Relaxed structures from a DFT study of CCHC adsorbed on Si-terminated TiSi(210) (axes b < c < a)

They can include metastable forms and reference structures, such as a clean host or a free molecule. Learned potentials proposed many of the starting structures, and made any amorphous part.

A slab (C3HSi32Ti32), relaxed in rev-vdW-DF2 with the first 36 atoms held:
68
Lattice="10.9641 0 0 -4.5495 8.8918 0 0 0 22.5" pbc="T T F"
Si -0.157 1.901 6
Si 4.657 3.206 6
Si -2.432 6.347 6
Si 2.382 7.652 6
Ti 2.087 3.151 6.142
Ti 6.984 4.295 6.142
Ti -0.188 7.597 6.142
Ti 4.709 8.741 6.142
Ti 1.447 0.019 6.636
Ti 6.344 1.162 6.636
Ti -0.828 4.465 6.636
Ti 4.069 5.608 6.636
Si 3.774 1.107 6.778
Si 8.588 2.413 6.778
Si 1.499 5.553 6.778
Si 6.313 6.859 6.778
Si 8.401 0.67 8.426
Si 2.251 1.975 8.426
Si 6.126 5.116 8.426
Si -0.024 6.421 8.426
Ti -0.319 1.92 8.568
Ti 4.578 3.064 8.568
Ti -2.594 6.366 8.568
Ti 2.303 7.51 8.568
Ti 7.73 3.234 9.062
Ti 1.663 4.377 9.062
Ti 5.455 7.68 9.062
Ti -0.612 8.823 9.062
Si 6.182 1.181 9.204
Si -0.907 4.322 9.204
Si 3.907 5.627 9.204
Si -3.182 8.768 9.204
Si -0.155 0.744 10.852
Si 3.72 3.885 10.852
Si -2.43 5.19 10.852
Si 1.445 8.331 10.852
Ti 8.23 0.708 11.029
Ti 2.18 1.815 11.029
Ti 5.958 5.129 11.029
Ti -0.092 6.26 11.036
Ti 5.309 1.996 11.517
Ti -0.759 3.145 11.529
Ti 3.032 6.432 11.498
Ti -3.022 7.571 11.533
Si 7.613 3.14 11.643
Si 1.512 4.335 11.632
Si 5.349 7.567 11.608
Si -0.761 8.778 11.623
Ti -0.211 0.617 13.353
Ti 3.591 3.928 13.359
Ti -2.489 5.093 13.355
Si 3.827 8.349 13.397
Ti 1.306 8.381 13.364
Si 1.337 2.728 13.489
Si 6.167 3.952 13.536
Si -0.92 7.152 13.504
Ti 2.957 0.813 13.77
Ti 7.896 1.911 13.831
Ti 0.682 5.256 13.801
Ti 5.604 6.469 13.841
Si 5.237 1.863 14.197
Si 2.952 6.289 14.193
Si -3.153 7.632 14.23
Si -0.912 3.23 14.276
C 9.51 1.422 14.94
C 5.899 8.09 14.985
C 10.341 0.474 15.599
H 0.029 0.76 16.435

A slab (C3HSi32Ti32), relaxed in rev-vdW-DF2 with the first 36 atoms held:
68
Lattice="10.9641 0 0 -4.5495 8.8918 0 0 0 22.5" pbc="T T F"
Si -0.157 1.901 6
Si 4.657 3.206 6
Si -2.432 6.347 6
Si 2.382 7.652 6
Ti 2.087 3.151 6.142
Ti 6.984 4.295 6.142
Ti -0.188 7.597 6.142
Ti 4.709 8.741 6.142
Ti 1.447 0.019 6.636
Ti 6.344 1.162 6.636
Ti -0.828 4.465 6.636
Ti 4.069 5.608 6.636
Si 3.774 1.107 6.778
Si 8.588 2.413 6.778
Si 1.499 5.553 6.778
Si 6.313 6.859 6.778
Si 8.401 0.67 8.426
Si 2.251 1.975 8.426
Si 6.126 5.116 8.426
Si -0.024 6.421 8.426
Ti -0.319 1.92 8.568
Ti 4.578 3.064 8.568
Ti -2.594 6.366 8.568
Ti 2.303 7.51 8.568
Ti 7.73 3.234 9.062
Ti 1.663 4.377 9.062
Ti 5.455 7.68 9.062
Ti -0.612 8.823 9.062
Si 6.182 1.181 9.204
Si -0.907 4.322 9.204
Si 3.907 5.627 9.204
Si -3.182 8.768 9.204
Si -0.155 0.744 10.852
Si 3.72 3.885 10.852
Si -2.43 5.19 10.852
Si 1.445 8.331 10.852
Ti 8.229 0.704 11.029
Ti 2.165 1.828 11.031
Ti 5.956 5.15 11.037
Ti -0.089 6.259 11.031
Ti 5.307 2.01 11.532
Ti -0.755 3.136 11.516
Ti 3.041 6.435 11.534
Ti -3.037 7.589 11.497
Si 7.609 3.138 11.621
Si 1.52 4.335 11.646
Si 5.336 7.578 11.632
Si -0.763 8.803 11.608
Ti -0.193 0.619 13.358
Ti 3.612 3.898 13.356
Ti -2.467 5.051 13.363
Si -1.018 7.114 13.397
Ti 1.317 8.36 13.351
Si 1.336 2.69 13.539
Si 6.203 3.961 13.513
Si 3.933 8.378 13.489
Ti 3.048 0.762 13.842
Ti 7.884 1.92 13.764
Ti 0.691 5.288 13.837
Ti 5.6 6.368 13.799
Si 5.282 1.869 14.22
Si -0.902 3.164 14.2
Si -3.202 7.612 14.192
Si 3.025 6.262 14.281
C 1.244 6.884 14.944
C 4.541 0.057 14.984
C 0.965 8.117 15.597
H 1.586 8.485 16.425

A slab (C3HSi32Ti32), relaxed in rev-vdW-DF2 with the first 36 atoms held:
68
Lattice="10.9641 0 0 -4.5495 8.8918 0 0 0 22.5" pbc="T T F"
Si -0.157 1.901 6
Si 4.657 3.206 6
Si -2.432 6.347 6
Si 2.382 7.652 6
Ti 2.087 3.151 6.142
Ti 6.984 4.295 6.142
Ti -0.188 7.597 6.142
Ti 4.709 8.741 6.142
Ti 1.447 0.019 6.636
Ti 6.344 1.162 6.636
Ti -0.828 4.465 6.636
Ti 4.069 5.608 6.636
Si 3.774 1.107 6.778
Si 8.588 2.413 6.778
Si 1.499 5.553 6.778
Si 6.313 6.859 6.778
Si 8.401 0.67 8.426
Si 2.251 1.975 8.426
Si 6.126 5.116 8.426
Si -0.024 6.421 8.426
Ti -0.319 1.92 8.568
Ti 4.578 3.064 8.568
Ti -2.594 6.366 8.568
Ti 2.303 7.51 8.568
Ti 7.73 3.234 9.062
Ti 1.663 4.377 9.062
Ti 5.455 7.68 9.062
Ti -0.612 8.823 9.062
Si 6.182 1.181 9.204
Si -0.907 4.322 9.204
Si 3.907 5.627 9.204
Si -3.182 8.768 9.204
Si -0.155 0.744 10.852
Si 3.72 3.885 10.852
Si -2.43 5.19 10.852
Si 1.445 8.331 10.852
Ti 8.238 0.705 11.027
Ti 2.154 1.828 11.034
Ti 5.965 5.127 11.052
Ti -0.117 6.288 11.052
Ti 5.334 2.005 11.516
Ti -0.733 3.148 11.511
Ti 3.045 6.446 11.504
Ti -3.02 7.591 11.521
Si 1.52 4.376 11.605
Si 5.344 7.567 11.593
Si 7.641 3.123 11.678
Si -0.768 8.828 11.666
Ti -0.285 0.624 13.329
Si 1.337 2.79 13.428
Ti 3.622 3.93 13.354
Ti -2.476 5.082 13.362
Si 3.858 8.322 13.412
Ti 1.321 8.358 13.36
Si -0.96 7.191 13.526
Si 6.208 3.908 13.557
Ti 5.584 6.347 13.748
Ti 0.702 5.312 13.77
Ti 2.847 0.833 13.9
Ti 8.006 1.904 13.949
Si 5.246 1.829 14.205
Si -0.847 3.329 14.241
Si 2.987 6.282 14.204
Si -3.23 7.62 14.227
C 1.154 0.704 14.978
C 9.771 1.624 15.051
C -0.15 0.803 15.578
H 10.536 0.035 16.316

A slab (C3HSi32Ti32), relaxed in rev-vdW-DF2 with the first 36 atoms held:
68
Lattice="10.9641 0 0 -4.5495 8.8918 0 0 0 22.5" pbc="T T F"
Si -0.157 1.901 6
Si 4.657 3.206 6
Si -2.432 6.347 6
Si 2.382 7.652 6
Ti 2.087 3.151 6.142
Ti 6.984 4.295 6.142
Ti -0.188 7.597 6.142
Ti 4.709 8.741 6.142
Ti 1.447 0.019 6.636
Ti 6.344 1.162 6.636
Ti -0.828 4.465 6.636
Ti 4.069 5.608 6.636
Si 3.774 1.107 6.778
Si 8.588 2.413 6.778
Si 1.499 5.553 6.778
Si 6.313 6.859 6.778
Si 8.401 0.67 8.426
Si 2.251 1.975 8.426
Si 6.126 5.116 8.426
Si -0.024 6.421 8.426
Ti -0.319 1.92 8.568
Ti 4.578 3.064 8.568
Ti -2.594 6.366 8.568
Ti 2.303 7.51 8.568
Ti 7.73 3.234 9.062
Ti 1.663 4.377 9.062
Ti 5.455 7.68 9.062
Ti -0.612 8.823 9.062
Si 6.182 1.181 9.204
Si -0.907 4.322 9.204
Si 3.907 5.627 9.204
Si -3.182 8.768 9.204
Si -0.155 0.744 10.852
Si 3.72 3.885 10.852
Si -2.43 5.19 10.852
Si 1.445 8.331 10.852
Ti 5.963 5.15 11.027
Ti -0.12 6.273 11.034
Ti 8.24 0.68 11.051
Ti 2.158 1.842 11.052
Ti 5.319 2 11.503
Ti -0.746 3.145 11.521
Ti 3.059 6.451 11.516
Ti -3.008 7.593 11.511
Si 7.618 3.12 11.593
Si -0.755 8.821 11.605
Si 1.507 4.382 11.667
Si 5.366 7.569 11.678
Ti -2.56 5.069 13.328
Ti -0.201 0.634 13.363
Ti 3.596 3.912 13.36
Si 6.132 3.875 13.412
Si -0.938 7.237 13.427
Ti 1.348 8.376 13.354
Si 1.314 2.744 13.526
Si 3.933 8.353 13.557
Ti 7.858 1.9 13.747
Ti 2.976 0.865 13.771
Ti 0.57 5.278 13.901
Ti 5.73 6.349 13.948
Si 5.261 1.835 14.204
Si -0.956 3.171 14.227
Si 2.97 6.274 14.204
Si -3.122 7.772 14.241
C -1.123 5.139 14.979
C 7.494 6.067 15.049
C -2.429 5.243 15.577
H 8.253 4.475 16.315
